Relaxed crystal structures

ScOs2Si2 (Pbcm), relaxed in r2SCAN:
{"group": "Pbcm", "cell": {"a": 7.699, "b": 7.367, "c": 5.202}, "sites": [["Sc", "4d", 0.2597, 0.6011, 0.25], ["Os", "4d", 0.119, 0.9894, 0.25], ["Os", "4c", 0.3877, 0.25, 0], ["Si", "4d", 0.4197, 0.9509, 0.25], ["Si", "4c", 0.0363, 0.25, 0]]}

CeOs2Si2 (I4/mmm), relaxed in r2SCAN:
{"group": "I4/mmm", "cell": {"a": 4.204, "c": 9.756}, "sites": [["Ce", "2a", 0, 0, 0], ["Os", "4d", 0, 0.5, 0.25], ["Si", "4e", 0, 0, 0.367]]}

CeOs2Si2 (I4/mmm), no spin, relaxed in r2SCAN:
{"group": "I4/mmm", "cell": {"a": 4.192, "c": 9.703}, "sites": [["Ce", "2a", 0, 0, 0], ["Os", "4d", 0, 0.5, 0.25], ["Si", "4e", 0, 0, 0.3688]]}

LuRu2C2 (P-3m1), relaxed in r2SCAN:
{"group": "P-3m1", "cell": {"a": 3.297, "c": 6.64}, "sites": [["Lu", "1a", 0, 0, 0], ["Ru", "2d", "1/3", "2/3", 0.6582], ["C", "2d", "1/3", "2/3", 0.248]]}

LuRu2C2 (R-3m), no spin, relaxed in r2SCAN:
{"group": "R-3m", "cell": {"a": 3.25, "c": 20.825}, "sites": [["Lu", "3a", 0, 0, 0], ["Ru", "6c", 0, 0, 0.2235], ["C", "6c", 0, 0, 0.4115]]}

ScRu2C2 (P-3m1), relaxed in r2SCAN:
{"group": "P-3m1", "cell": {"a": 3.251, "c": 6.53}, "sites": [["Sc", "1a", 0, 0, 0], ["Ru", "2d", "1/3", "2/3", 0.6645], ["C", "2d", "1/3", "2/3", 0.2379]]}

YOs2C2 (P-3m1), relaxed in r2SCAN:
{"group": "P-3m1", "cell": {"a": 3.359, "c": 6.788}, "sites": [["Y", "1a", 0, 0, 0], ["Os", "2d", "1/3", "2/3", 0.6541], ["C", "2d", "1/3", "2/3", 0.2626]]}

ScOs2C2 (P-3m1), no spin, relaxed in r2SCAN:
{"group": "P-3m1", "cell": {"a": 3.278, "c": 6.566}, "sites": [["Sc", "1a", 0, 0, 0], ["Os", "2d", "1/3", "2/3", 0.6654], ["C", "2d", "1/3", "2/3", 0.238]]}

CeFe2Si2 (I4/mmm), relaxed in r2SCAN:
{"group": "I4/mmm", "cell": {"a": 4.026, "c": 9.954}, "sites": [["Ce", "2a", 0, 0, 0], ["Fe", "4d", 0, 0.5, 0.25], ["Si", "4e", 0, 0, 0.3742]]}
